Relaxed point defects in OsSbP (P21/c)

Each is one defect in a periodic cell, named by the atoms that it adds and removes. Nearby atoms may have rearranged, and its site needn't be the most stable one. Unless it was free, the lattice is the bulk crystal's, which may come from another functional.

One Os vacancy (Os23P24Sb24, charge -1, atomic moments summing to 0.7 μB), loosely relaxed in r2SCAN:
71
Lattice="-9.7044 0 5.3704 0.3539 6.3168 -10.7872 0.3539 -6.3168 -10.7872" pbc="T T T"
Os -3.514 -0.078 -17.569
Sb -0.983 -0.797 -17.148
P -0.952 2.265 -15.372
Sb -4.338 0.793 -15.248
Os -1.776 0.085 -14.804
Sb -2.653 -2.355 -14.452
P -6.081 -0.921 -14.372
P 0.34 -0.895 -14.3
P -9.041 0.874 -12.759
P -2.638 0.896 -12.684
Sb -6.013 2.336 -12.569
Sb 0.366 -3.983 -12.532
Sb 0.359 2.368 -12.523
Os -6.877 -0.095 -12.191
Os -0.521 -0.079 -12.168
Os -3.44 -3.244 -12.108
Os -3.469 3.074 -12.123
Sb -4.354 -0.803 -11.792
P -7.692 -2.255 -11.636
P -1.329 -2.263 -11.608
P -1.353 4.071 -11.615
P -4.27 -4.072 -9.982
P -4.317 2.266 -9.993
Sb -7.677 0.807 -9.884
Sb -1.314 0.8 -9.835
Sb -1.112 -5.557 -9.721
Os -8.544 -3.079 -9.495
Os -2.155 -3.089 -9.466
Os -8.54 3.243 -9.482
Os -2.193 3.24 -9.476
Os -5.128 0.087 -9.442
Sb -5.999 -2.353 -9.102
Sb -6.018 3.98 -9.037
P -3.018 -0.911 -8.921
P -2.984 5.439 -8.908
P -5.988 -5.429 -7.262
P -5.987 0.92 -7.319
Sb -2.983 -3.965 -7.146
Sb -2.996 2.362 -7.147
Os -6.79 -3.211 -6.761
Os -3.881 -0.076 -6.796
Os -0.459 -3.225 -6.724
Os -6.818 3.097 -6.691
Os -0.445 3.092 -6.74
Sb -7.68 -0.782 -6.396
Sb -1.332 -0.792 -6.361
P -4.682 -2.247 -6.235
P -4.701 4.07 -6.22
Sb -7.724 5.55 -6.091
P -7.63 -3.969 -4.678
P -7.639 2.226 -4.601
P -1.305 2.257 -4.601
Sb -4.648 0.797 -4.442
Os -5.542 -3.066 -4.104
Os -5.547 3.226 -4.093
Os -8.463 0.085 -4.042
Os -2.132 0.088 -4.045
Sb -9.35 -2.348 -3.689
Sb -3.002 -2.348 -3.665
Sb -9.346 3.947 -3.72
P -6.36 -0.897 -3.519
P -0.006 -0.892 -3.478
P -9.327 0.908 -1.918
P -2.975 0.896 -1.87
Sb -6.334 2.353 -1.748
Os -7.226 -0.08 -1.391
Os -0.898 -0.092 -1.427
Sb -4.683 -0.799 -0.962
P -8.049 -2.26 -0.833
Sb -8.015 0.794 0.959
Os -5.471 0.082 1.377

One Sb vacancy (Os24P24Sb23, charge +1), relaxed in r2SCAN:
71
Lattice="-9.7044 0 5.3704 0.3539 6.3168 -10.7872 0.3539 -6.3168 -10.7872" pbc="T T T"
Os -3.533 -0.083 -17.577
Sb -0.994 -0.8 -17.145
P -0.934 2.262 -15.386
Sb -4.271 0.774 -15.223
Os -1.747 0.074 -14.79
Os -8.116 0.169 -14.832
Sb -2.646 -2.359 -14.457
P -6.006 -0.909 -14.281
P 0.344 -0.911 -14.268
P -2.622 0.905 -12.673
P -8.98 0.896 -12.642
Sb 0.34 -3.935 -12.492
Sb -6.011 2.375 -12.525
Sb 0.349 2.359 -12.523
Os -3.47 -3.232 -12.162
Os -6.877 -0.072 -12.176
Os -0.518 -0.083 -12.136
Os -3.447 3.086 -12.123
Sb -4.329 -0.797 -11.771
P -7.704 -2.249 -11.609
P -1.344 4.075 -11.597
P -1.341 -2.257 -11.52
P -4.323 -4.091 -10.024
P -4.295 2.253 -9.994
Sb -1.344 -5.453 -9.842
Sb -7.656 0.804 -9.822
Sb -1.304 0.805 -9.818
Os -8.546 -3.079 -9.473
Os -2.367 -3.059 -9.535
Os -2.193 3.243 -9.468
Os -8.523 3.256 -9.46
Os -5.115 0.088 -9.431
Sb -6.005 -2.352 -9.073
Sb -5.995 3.958 -9.077
P -3.027 -0.887 -8.893
P -3.01 5.421 -8.911
P -5.978 -5.435 -7.326
P -5.99 0.892 -7.294
Sb -2.962 -3.949 -7.172
Sb -2.998 2.359 -7.133
Os -3.883 -0.075 -6.774
Os -6.807 -3.249 -6.723
Os -6.814 3.07 -6.729
Os -0.459 3.091 -6.712
Os -0.455 -3.297 -6.597
Sb -1.339 -0.838 -6.395
Sb -7.705 5.506 -6.396
Sb -7.698 -0.799 -6.345
P -4.683 -2.255 -6.217
P -4.696 4.061 -6.216
P -7.433 -4.239 -4.711
P -7.659 2.258 -4.62
P -1.297 2.254 -4.588
Sb -4.653 0.801 -4.443
Os -5.572 -3.097 -4.083
Os -5.561 3.234 -4.09
Os -2.108 0.084 -4.038
Os -8.418 0.197 -4.01
Sb -2.993 -2.358 -3.675
Sb -9.367 3.974 -3.681
P -6.359 -0.889 -3.504
P -0.006 -0.897 -3.495
P -9.35 0.925 -1.909
P -2.988 0.914 -1.919
Sb -6.352 2.37 -1.744
Os -7.26 -0.076 -1.425
Os -0.881 -0.065 -1.367
Sb -4.693 -0.795 -0.999
P -8.085 -2.257 -0.856
Sb -8.023 0.8 0.936
Os -5.474 0.072 1.334

One Sb vacancy (Os24P24Sb23, charge -1), relaxed in r2SCAN:
71
Lattice="-9.7044 0 5.3704 0.3539 6.3168 -10.7872 0.3539 -6.3168 -10.7872" pbc="T T T"
Os -3.537 -0.079 -17.569
Sb -0.985 -0.784 -17.15
P -0.928 2.264 -15.396
Sb -4.274 0.774 -15.218
Os -8.094 0.13 -14.848
Os -1.753 0.087 -14.797
Sb -2.635 -2.35 -14.441
P -5.996 -0.914 -14.283
P 0.341 -0.904 -14.268
P -8.991 0.945 -12.688
P -2.62 0.912 -12.671
Sb 0.332 -3.933 -12.492
Sb -6.02 2.385 -12.525
Sb 0.352 2.365 -12.523
Os -3.46 -3.227 -12.153
Os -6.886 -0.063 -12.181
Os -0.511 -0.071 -12.135
Os -3.452 3.089 -12.12
Sb -4.329 -0.794 -11.76
P -7.707 -2.243 -11.605
P -1.346 4.076 -11.597
P -1.298 -2.255 -11.473
P -4.301 -4.055 -10
P -4.306 2.257 -9.987
Sb -1.309 -5.441 -9.823
Sb -7.663 0.804 -9.831
Sb -1.317 0.798 -9.815
Os -8.558 -3.08 -9.471
Os -2.305 -3.066 -9.507
Os -8.526 3.239 -9.453
Os -2.196 3.245 -9.468
Os -5.126 0.085 -9.429
Sb -6.013 -2.363 -9.082
Sb -6.016 3.964 -9.09
P -3.021 -0.917 -8.902
P -3.003 5.434 -8.911
P -5.98 -5.431 -7.326
P -5.992 0.888 -7.292
Sb -2.963 -3.95 -7.161
Sb -2.998 2.355 -7.133
Os -3.882 -0.083 -6.789
Os -6.823 -3.248 -6.719
Os -6.808 3.066 -6.723
Os -0.464 3.095 -6.709
Os -0.484 -3.275 -6.625
Sb -1.341 -0.846 -6.419
Sb -7.702 5.5 -6.41
Sb -7.7 -0.805 -6.341
P -4.683 -2.272 -6.231
P -4.694 4.058 -6.21
P -7.435 -4.257 -4.712
P -7.653 2.241 -4.609
P -1.308 2.25 -4.582
Sb -4.653 0.794 -4.451
Os -5.581 -3.099 -4.082
Os -5.551 3.227 -4.089
Os -2.12 0.078 -4.03
Os -8.436 0.176 -4.015
Sb -2.995 -2.37 -3.677
Sb -9.364 3.955 -3.682
P -6.369 -0.888 -3.508
P -0.018 -0.908 -3.509
P -9.345 0.924 -1.899
P -2.984 0.917 -1.912
Sb -6.339 2.376 -1.732
Os -7.241 -0.06 -1.414
Os -0.882 -0.069 -1.367
Sb -4.69 -0.788 -0.989
P -8.116 -2.254 -0.931
Sb -8.025 0.797 0.942
Os -5.477 0.078 1.346

One P vacancy (Os24P23Sb24, charge +1), loosely relaxed in r2SCAN:
71
Lattice="-9.7044 0 5.3704 0.3539 6.3168 -10.7872 0.3539 -6.3168 -10.7872" pbc="T T T"
Os -3.504 -0.088 -17.577
Sb -0.993 -0.817 -17.115
P -0.968 2.278 -15.377
Sb -4.369 0.848 -15.273
Os -1.806 0.104 -14.798
Os -8.196 -0.066 -14.745
Sb -2.656 -2.343 -14.446
P -6.029 -0.913 -14.296
P 0.321 -0.904 -14.292
P -9.007 0.863 -12.672
P -2.637 0.912 -12.683
Sb -6.056 2.371 -12.664
Sb 0.363 2.359 -12.521
Os -6.891 -0.088 -12.197
Os -0.514 -0.088 -12.16
Os -3.44 -3.238 -12.112
Os -3.458 3.07 -12.105
Sb -4.334 -0.793 -11.753
P -7.699 -2.262 -11.596
P -1.333 -2.249 -11.594
P -1.364 4.06 -11.613
P -4.286 -4.056 -9.997
P -4.323 2.258 -10.017
Sb -7.669 0.807 -9.858
Sb -1.324 -5.542 -9.824
Sb -1.318 0.795 -9.829
Os -8.562 -3.079 -9.49
Os -2.159 -3.088 -9.477
Os -8.56 3.241 -9.484
Os -2.209 3.233 -9.481
Os -5.123 0.089 -9.423
Sb -6.013 -2.354 -9.076
Sb -6.015 3.959 -9.076
P -3.004 -0.911 -8.909
P -3.025 5.4 -8.908
P -5.918 -5.378 -7.339
P -5.979 0.892 -7.311
Sb -2.962 -3.973 -7.146
Sb -9.275 -3.938 -7.057
Sb -2.986 2.345 -7.145
Os -6.729 -3.248 -6.795
Os -3.861 -0.095 -6.789
Os -0.432 -3.242 -6.728
Os -6.787 3.074 -6.715
Os -0.46 3.075 -6.698
Sb -7.685 -0.819 -6.382
Sb -1.328 -0.803 -6.363
Sb -7.689 5.549 -6.339
P -4.66 -2.274 -6.244
P -4.675 4.055 -6.224
P -7.649 2.264 -4.608
P -1.299 2.255 -4.562
Sb -4.653 0.816 -4.455
Os -5.551 -2.969 -4.155
Os -5.549 3.245 -4.103
Os -8.457 0.113 -4.048
Os -2.135 0.098 -4.02
Sb -9.263 -2.397 -3.672
Sb -3.059 -2.35 -3.673
Sb -9.387 3.908 -3.678
P -0.029 -0.904 -3.492
P -6.348 -0.844 -3.493
P -9.343 0.904 -1.91
P -2.977 0.907 -1.892
Sb -6.342 2.368 -1.749
Os -7.231 -0.072 -1.393
Os -0.877 -0.093 -1.368
Sb -4.686 -0.805 -0.973
P -8.047 -2.249 -0.82
Sb -8.034 0.803 0.948
Os -5.482 0.08 1.362

One P vacancy (Os24P23Sb24, charge +3), relaxed in r2SCAN:
71
Lattice="-9.7044 0 5.3704 0.3539 6.3168 -10.7872 0.3539 -6.3168 -10.7872" pbc="T T T"
Os -3.511 -0.085 -17.58
Sb -0.99 -0.815 -17.119
P -0.973 2.271 -15.383
Sb -4.382 0.773 -15.259
Os -1.818 0.108 -14.801
Os -8.201 -0.065 -14.744
Sb -2.654 -2.348 -14.441
P -6.058 -0.948 -14.297
P 0.321 -0.91 -14.308
P -8.994 0.86 -12.676
P -2.639 0.906 -12.675
Sb -6.014 2.375 -12.676
Sb 0.357 2.349 -12.534
Os -6.876 -0.094 -12.21
Os -0.505 -0.1 -12.174
Os -3.437 -3.237 -12.103
Os -3.45 3.069 -12.111
Sb -4.33 -0.803 -11.75
P -7.687 -2.261 -11.599
P -1.321 -2.269 -11.614
P -1.347 4.061 -11.615
P -4.311 -4.049 -9.974
P -4.323 2.258 -10.017
Sb -7.672 0.801 -9.871
Sb -1.329 0.817 -9.855
Sb -1.322 -5.539 -9.84
Os -8.554 -3.081 -9.484
Os -2.159 -3.085 -9.482
Os -8.567 3.231 -9.499
Os -2.208 3.243 -9.491
Os -5.132 0.079 -9.411
Sb -6.016 3.958 -9.085
Sb -6.039 -2.351 -9.034
Sb 0.25 -2.229 -8.986
P -3.005 -0.894 -8.932
P -3.026 5.409 -8.916
P -5.981 -5.461 -7.296
P -5.954 0.915 -7.311
Sb -2.932 -4.002 -7.156
Sb -2.975 2.374 -7.15
Sb -9.237 -3.967 -7.065
Os -3.844 -0.082 -6.803
Os -0.423 -3.241 -6.745
Os -6.793 3.065 -6.732
Os -0.448 3.08 -6.691
Os -6.676 -3.254 -6.528
Sb -7.679 -0.766 -6.388
P -4.536 -2.198 -6.287
Sb -1.312 -0.784 -6.344
Sb -7.699 5.499 -6.338
P -4.687 4.051 -6.228
P -7.649 2.273 -4.612
P -1.304 2.258 -4.562
Sb -4.638 0.825 -4.46
Os -5.705 -3.011 -4.345
Os -5.548 3.238 -4.088
Os -8.466 0.107 -4.04
Os -2.135 0.09 -4.015
Sb -3.056 -2.351 -3.661
Sb -9.389 3.914 -3.676
P -0.02 -0.912 -3.5
P -6.342 -0.829 -3.498
P -9.33 0.92 -1.893
P -2.97 0.909 -1.883
Sb -6.332 2.362 -1.735
Os -7.22 -0.083 -1.406
Os -0.857 -0.098 -1.378
Sb -4.672 -0.803 -0.958
P -8.026 -2.261 -0.831
Sb -8.033 0.8 0.943
Os -5.488 0.086 1.374

One P vacancy (Os24P23Sb24, charge -3), loosely relaxed in r2SCAN:
71
Lattice="-9.7044 0 5.3704 0.3539 6.3168 -10.7872 0.3539 -6.3168 -10.7872" pbc="T T T"
Os -3.527 -0.075 -17.569
Sb -1.004 -0.804 -17.125
P -0.962 2.272 -15.371
Sb -4.372 0.868 -15.269
Os -1.796 0.09 -14.799
Os -8.224 -0.012 -14.745
Sb -2.656 -2.349 -14.443
P -6.045 -0.901 -14.316
P 0.323 -0.907 -14.298
P -9.018 0.893 -12.668
P -2.637 0.913 -12.677
Sb -6.039 2.381 -12.682
Sb 0.365 2.35 -12.514
Os -6.89 -0.076 -12.197
Os -0.521 -0.087 -12.167
Os -3.467 -3.228 -12.127
Os -3.43 3.082 -12.062
Sb -4.341 -0.786 -11.765
P -7.701 -2.255 -11.61
P -1.327 -2.273 -11.582
P -1.335 4.061 -11.597
P -4.314 -4.051 -9.994
P -4.322 2.27 -10.005
Sb -1.344 -5.512 -9.824
Sb -7.665 0.807 -9.85
Sb -1.299 0.773 -9.821
Os -8.57 -3.074 -9.526
Os -2.236 -3.079 -9.473
Os -8.545 3.238 -9.465
Os -2.189 3.232 -9.466
Os -5.125 0.097 -9.436
Sb -6.018 -2.338 -9.098
Sb -6.019 3.965 -9.073
P -3.021 -0.908 -8.909
P -3.027 5.411 -8.907
P -5.98 -5.368 -7.286
P -5.985 0.91 -7.295
Sb -2.99 -3.939 -7.132
Sb -2.997 2.361 -7.136
Sb -9.222 -3.944 -7.021
Os -6.726 -3.187 -6.845
Os -3.862 -0.061 -6.792
Os -0.459 -3.237 -6.696
Os -6.805 3.091 -6.724
Os -0.464 3.083 -6.722
Sb -7.678 -0.822 -6.376
Sb -1.33 -0.807 -6.371
Sb -7.692 5.541 -6.34
P -4.68 -2.25 -6.231
P -4.695 4.073 -6.219
P -7.645 2.227 -4.611
P -1.303 2.259 -4.558
Sb -4.651 0.812 -4.448
Os -5.451 -2.984 -4.114
Os -5.55 3.241 -4.091
Os -8.453 0.069 -4.044
Os -2.116 0.088 -4.01
Sb -9.162 -2.683 -3.776
Sb -9.368 3.925 -3.689
Sb -3.027 -2.351 -3.644
P -6.354 -0.899 -3.536
P -0.018 -0.901 -3.497
P -9.336 0.891 -1.923
P -2.973 0.914 -1.894
Sb -6.348 2.359 -1.752
Os -7.225 -0.075 -1.396
Os -0.87 -0.077 -1.359
Sb -4.69 -0.805 -0.972
P -8.053 -2.263 -0.849
Sb -8.026 0.808 0.946
Os -5.494 0.079 1.366

One P vacancy (Os24P23Sb24, charge +2, atomic moments summing to 0.9 μB), loosely relaxed in r2SCAN:
71
Lattice="-9.7044 0 5.3704 0.3539 6.3168 -10.7872 0.3539 -6.3168 -10.7872" pbc="T T T"
Os -3.51 -0.092 -17.584
Sb -0.994 -0.816 -17.116
P -0.979 2.282 -15.378
Sb -4.381 0.801 -15.274
Os -1.822 0.111 -14.802
Os -8.197 -0.062 -14.739
Sb -2.654 -2.345 -14.438
P -6.048 -0.938 -14.296
P 0.32 -0.906 -14.308
P -8.993 0.855 -12.667
P -2.64 0.911 -12.676
Sb -6.031 2.377 -12.704
Sb 0.36 2.348 -12.531
Os -6.872 -0.094 -12.205
Os -0.508 -0.099 -12.175
Os -3.441 -3.238 -12.103
Os -3.446 3.069 -12.102
Sb -4.328 -0.8 -11.747
P -7.689 -2.262 -11.595
P -1.324 -2.267 -11.614
P -1.351 4.057 -11.62
P -4.307 -4.051 -9.979
P -4.326 2.261 -10.02
Sb -7.667 0.802 -9.865
Sb -1.327 0.816 -9.852
Sb -1.321 -5.544 -9.835
Os -8.553 -3.078 -9.484
Os -2.153 -3.086 -9.486
Os -8.563 3.232 -9.492
Os -2.206 3.244 -9.487
Os -5.128 0.085 -9.413
Sb -6.015 3.956 -9.08
Sb -6.027 -2.35 -9.033
Sb 0.282 -2.26 -8.993
P -3.002 -0.896 -8.927
P -3.029 5.406 -8.915
P -5.967 -5.44 -7.31
P -5.956 0.905 -7.304
Sb -2.938 -4.002 -7.157
Sb -2.977 2.363 -7.151
Sb -9.24 -3.96 -7.048
Os -3.837 -0.086 -6.802
Os -0.421 -3.244 -6.736
Os -6.792 3.066 -6.724
Os -0.451 3.079 -6.692
Os -6.69 -3.244 -6.618
Sb -7.684 -0.784 -6.381
P -4.557 -2.239 -6.301
Sb -1.315 -0.792 -6.339
Sb -7.693 5.512 -6.336
P -4.681 4.048 -6.225
P -7.65 2.273 -4.609
P -1.302 2.26 -4.556
Sb -4.641 0.82 -4.46
Os -5.66 -2.987 -4.314
Os -5.546 3.239 -4.089
Os -8.47 0.109 -4.037
Os -2.137 0.093 -4.012
Sb -3.086 -2.348 -3.669
Sb -9.39 3.915 -3.677
P -0.024 -0.913 -3.497
P -6.344 -0.83 -3.495
P -9.336 0.915 -1.892
P -2.969 0.907 -1.882
Sb -6.335 2.362 -1.736
Os -7.227 -0.081 -1.404
Os -0.859 -0.101 -1.371
Sb -4.676 -0.805 -0.961
P -8.026 -2.262 -0.828
Sb -8.037 0.802 0.945
Os -5.491 0.084 1.368

One P vacancy (Os24P23Sb24, charge -2, atomic moments summing to 0.7 μB), loosely relaxed in r2SCAN:
71
Lattice="-9.7044 0 5.3704 0.3539 6.3168 -10.7872 0.3539 -6.3168 -10.7872" pbc="T T T"
Os -3.533 -0.075 -17.569
Sb -1.008 -0.808 -17.126
P -0.962 2.266 -15.377
Sb -4.37 0.863 -15.265
Os -8.204 -0.031 -14.75
Os -1.793 0.088 -14.801
Sb -2.653 -2.352 -14.446
P -6.031 -0.91 -14.313
P 0.323 -0.906 -14.294
P -9.01 0.876 -12.675
P -2.641 0.912 -12.682
Sb -6.051 2.371 -12.659
Sb 0.359 2.351 -12.517
Os -6.887 -0.085 -12.195
Os -0.525 -0.085 -12.163
Os -3.459 -3.234 -12.123
Os -3.445 3.08 -12.084
Sb -4.335 -0.791 -11.768
P -7.698 -2.26 -11.6
P -1.332 -2.269 -11.588
P -1.348 4.06 -11.604
P -4.304 -4.056 -9.997
P -4.319 2.266 -10.01
Sb -7.663 0.801 -9.851
Sb -1.334 -5.523 -9.822
Sb -1.307 0.781 -9.824
Os -8.563 -3.078 -9.503
Os -2.209 -3.083 -9.472
Os -8.551 3.233 -9.474
Os -2.194 3.235 -9.467
Os -5.118 0.095 -9.44
Sb -6.005 -2.341 -9.101
Sb -6.016 3.961 -9.077
P -3.016 -0.912 -8.907
P -3.031 5.411 -8.907
P -5.984 -5.374 -7.293
P -5.982 0.913 -7.304
Sb -2.997 -3.943 -7.131
Sb -2.993 2.361 -7.134
Sb -9.241 -3.946 -7.013
Os -6.742 -3.188 -6.855
Os -3.869 -0.063 -6.788
Os -0.452 -3.246 -6.713
Os -6.806 3.09 -6.728
Os -0.458 3.083 -6.713
Sb -7.677 -0.807 -6.391
Sb -1.332 -0.81 -6.376
Sb -7.691 5.536 -6.349
P -4.702 -2.254 -6.217
P -4.696 4.07 -6.221
P -7.641 2.241 -4.615
P -1.296 2.257 -4.557
Sb -4.646 0.814 -4.448
Os -5.458 -2.981 -4.077
Os -8.452 0.087 -4.051
Os -5.544 3.237 -4.09
Os -2.109 0.088 -4.019
Sb -9.188 -2.566 -3.754
Sb -3.017 -2.347 -3.656
Sb -9.372 3.924 -3.684
P -6.345 -0.877 -3.52
P -0.017 -0.906 -3.496
P -9.342 0.896 -1.923
P -2.971 0.909 -1.896
Sb -6.347 2.357 -1.749
Os -7.237 -0.076 -1.392
Os -0.873 -0.086 -1.36
Sb -4.693 -0.8 -0.975
P -8.058 -2.26 -0.837
Sb -8.029 0.804 0.951
Os -5.49 0.079 1.359

One interstitial Os atom (Os25P24Sb24, charge +2), loosely relaxed in r2SCAN:
73
Lattice="-9.7044 0 5.3704 0.3539 6.3168 -10.7872 0.3539 -6.3168 -10.7872" pbc="T T T"
Os -3.517 -0.07 -17.55
Sb -0.995 -0.813 -17.187
P -0.766 2.067 -15.579
Sb -4.331 0.826 -15.229
Os -8.141 0.091 -14.844
Os -1.747 0.071 -14.831
Sb -2.651 -2.368 -14.453
P -6.023 -0.879 -14.306
P 0.347 -0.936 -14.29
Os -1.314 2.453 -13.436
P -9.011 0.894 -12.747
P -2.724 0.83 -12.645
Sb 0.367 -3.958 -12.521
Sb -6.058 2.37 -12.547
Os -6.915 -0.072 -12.191
Os -0.559 -0.112 -12.169
Os -3.468 -3.229 -12.103
Os -3.595 3.092 -12.038
Sb -4.423 -0.856 -11.727
P -1.465 4.123 -11.698
P -7.701 -2.251 -11.621
P -1.353 -2.272 -11.592
P -4.313 -4.055 -9.974
P -4.326 2.264 -9.953
Sb -7.642 0.779 -9.855
Sb -1.331 -5.502 -9.832
Sb -1.329 0.817 -9.823
Os -8.541 -3.069 -9.481
Os -2.204 -3.064 -9.466
Os -8.543 3.253 -9.517
Os -2.193 3.255 -9.483
Os -5.121 0.088 -9.401
Sb -6.01 -2.35 -9.064
Sb -6.005 3.97 -9.052
P -3.011 -0.891 -8.899
P -3.022 5.426 -8.91
P -5.988 -5.406 -7.289
P -5.926 0.903 -7.265
Sb -3.032 -3.944 -7.147
Sb -8.859 2.044 -7.087
Sb -2.972 2.363 -7.139
Os -3.862 -0.072 -6.767
Os -6.807 -3.235 -6.733
Os -0.488 -3.23 -6.727
Os -6.691 3.125 -6.668
Os -0.449 3.086 -6.713
Sb -1.337 -0.782 -6.351
Sb -7.684 5.524 -6.371
Sb -7.665 -0.833 -6.333
P -4.703 -2.243 -6.223
P -4.624 4.094 -6.189
P -7.684 -4.063 -4.613
P -1.288 2.285 -4.592
P -7.635 2.29 -4.515
Sb -4.675 0.844 -4.441
Os -5.596 -3.055 -4.104
Os -8.483 0.1 -4.031
Os -2.138 0.155 -4.029
Os -5.541 3.263 -4.048
Sb -9.372 -2.341 -3.7
Sb -9.388 3.98 -3.703
Sb -3.224 -2.105 -3.605
P -6.39 -0.88 -3.518
P -0.038 -0.878 -3.505
P -9.348 0.92 -1.903
P -2.996 0.942 -1.878
Sb -6.354 2.358 -1.726
Os -7.253 -0.067 -1.389
Os -0.902 -0.065 -1.387
Sb -4.732 -0.761 -0.95
P -8.069 -2.236 -0.833
Sb -8.029 0.802 0.955
Os -5.488 0.096 1.382

One interstitial Os atom (Os25P24Sb24, charge +4), loosely relaxed in r2SCAN:
73
Lattice="-9.7044 0 5.3704 0.3539 6.3168 -10.7872 0.3539 -6.3168 -10.7872" pbc="T T T"
Os -3.515 -0.071 -17.546
Sb -0.989 -0.811 -17.189
P -0.782 2.074 -15.59
Sb -4.35 0.822 -15.245
Os -8.133 0.097 -14.836
Os -1.73 0.086 -14.814
Sb -2.646 -2.379 -14.465
P 0.356 -0.953 -14.291
P -6.023 -0.884 -14.304
Os -1.399 2.438 -13.442
P -2.676 0.7 -12.683
P -9.007 0.903 -12.744
Sb 0.375 -3.965 -12.522
Sb -6.054 2.383 -12.54
Os -6.906 -0.065 -12.186
Os -0.525 -0.111 -12.169
Os -3.457 -3.239 -12.107
Os -3.566 3.11 -12.054
Sb -4.448 -0.87 -11.705
P -7.697 -2.25 -11.619
P -1.331 -2.283 -11.586
P -1.426 4.128 -11.619
P -4.313 -4.054 -9.976
P -4.331 2.292 -9.953
Sb -7.649 0.788 -9.853
Sb -1.324 -5.501 -9.831
Sb -1.325 0.804 -9.806
Os -8.538 -3.072 -9.481
Os -2.208 -3.063 -9.471
Os -8.58 3.255 -9.492
Os -2.189 3.258 -9.515
Os -5.13 0.105 -9.404
Sb -6.011 -2.343 -9.06
Sb -6.024 3.981 -9.049
P -3.02 -0.891 -8.897
P -3.023 5.433 -8.9
P -5.988 -5.398 -7.294
P -5.934 0.913 -7.266
Sb -3.04 -3.945 -7.154
Sb -8.9 2.077 -7.07
Sb -2.971 2.367 -7.142
Os -3.864 -0.063 -6.771
Os -6.8 -3.233 -6.73
Os -0.49 -3.23 -6.726
Os -6.71 3.128 -6.674
Os -0.448 3.087 -6.715
Sb -1.336 -0.775 -6.362
Sb -7.672 5.537 -6.365
Sb -7.649 -0.824 -6.335
P -4.706 -2.236 -6.231
P -4.632 4.092 -6.198
P -7.682 -4.058 -4.614
P -1.28 2.279 -4.597
P -7.631 2.286 -4.512
Sb -4.68 0.847 -4.447
Os -5.591 -3.051 -4.096
Os -5.541 3.265 -4.053
Os -8.488 0.106 -4.038
Os -2.134 0.15 -4.032
Sb -9.371 -2.34 -3.7
Sb -3.24 -2.1 -3.661
Sb -9.368 3.985 -3.684
P -6.399 -0.879 -3.518
P -0.033 -0.861 -3.508
P -9.343 0.923 -1.905
P -2.995 0.918 -1.885
Sb -6.353 2.351 -1.73
Os -7.259 -0.076 -1.387
Os -0.887 -0.087 -1.378
Sb -4.745 -0.772 -0.945
P -8.081 -2.241 -0.824
Sb -8.024 0.807 0.95
Os -5.486 0.097 1.39

One interstitial Os atom (Os25P24Sb24, charge -2), loosely relaxed in r2SCAN:
73
Lattice="-9.7044 0 5.3704 0.3539 6.3168 -10.7872 0.3539 -6.3168 -10.7872" pbc="T T T"
Os -3.508 -0.067 -17.565
Sb -0.993 -0.809 -17.181
P -0.828 2.069 -15.62
Sb -4.334 0.854 -15.246
Os -8.16 0.09 -14.845
Os -1.779 0.075 -14.839
Sb -2.633 -2.357 -14.431
P -6.002 -0.87 -14.302
P 0.361 -0.912 -14.341
Os -1.337 2.445 -13.46
P -9.006 0.903 -12.765
Sb 0.356 -3.969 -12.552
P -2.714 0.851 -12.55
Sb -5.921 2.384 -12.628
Os -6.881 -0.055 -12.241
Os -0.521 -0.072 -12.248
Os -3.46 -3.234 -12.079
Os -3.493 3.074 -11.832
Sb -4.428 -0.85 -11.676
P -1.399 4.096 -11.674
P -7.679 -2.245 -11.629
P -1.336 -2.247 -11.619
P -4.331 -4.063 -9.97
Sb -7.644 0.814 -9.903
Sb -1.304 0.845 -9.863
Sb -1.334 -5.508 -9.85
P -4.37 2.315 -9.836
Os -8.631 3.26 -9.703
Os -8.537 -3.067 -9.51
Os -2.209 -3.049 -9.493
Os -2.162 3.265 -9.405
Os -5.153 0.123 -9.331
Sb -6.02 -2.332 -9.061
P -3.007 -0.862 -8.916
Sb -6.146 3.952 -8.937
P -3.029 5.418 -8.894
P -6.007 -5.408 -7.284
Sb -8.766 2.168 -7.275
Sb -3.053 -3.946 -7.181
P -5.917 0.901 -7.177
Sb -2.949 2.351 -7.107
Os -6.863 -3.238 -6.783
Os -0.534 -3.246 -6.814
Os -3.831 -0.078 -6.761
Os -0.437 3.077 -6.69
Os -6.61 3.082 -6.459
P -4.707 -2.245 -6.261
Sb -7.698 -0.814 -6.335
Sb -1.341 -0.804 -6.333
Sb -7.664 5.489 -6.345
P -4.572 4.089 -6.148
P -7.741 -4.059 -4.649
P -1.296 2.264 -4.582
P -7.627 2.292 -4.481
Sb -4.67 0.837 -4.425
Os -5.695 -3.037 -4.28
Os -8.496 0.119 -3.998
Os -2.175 0.131 -4
Os -5.485 3.275 -3.969
Sb -9.386 -2.324 -3.726
Sb -9.37 3.974 -3.685
P -6.408 -0.896 -3.575
P -0.052 -0.925 -3.556
Sb -3.345 -2.154 -3.529
P -9.343 0.903 -1.884
P -2.992 0.921 -1.85
Sb -6.344 2.341 -1.717
Os -7.218 -0.097 -1.419
Os -0.863 -0.084 -1.395
P -8.038 -2.285 -0.92
Sb -4.722 -0.808 -0.901
Sb -8.033 0.783 0.924
Os -5.521 0.09 1.42
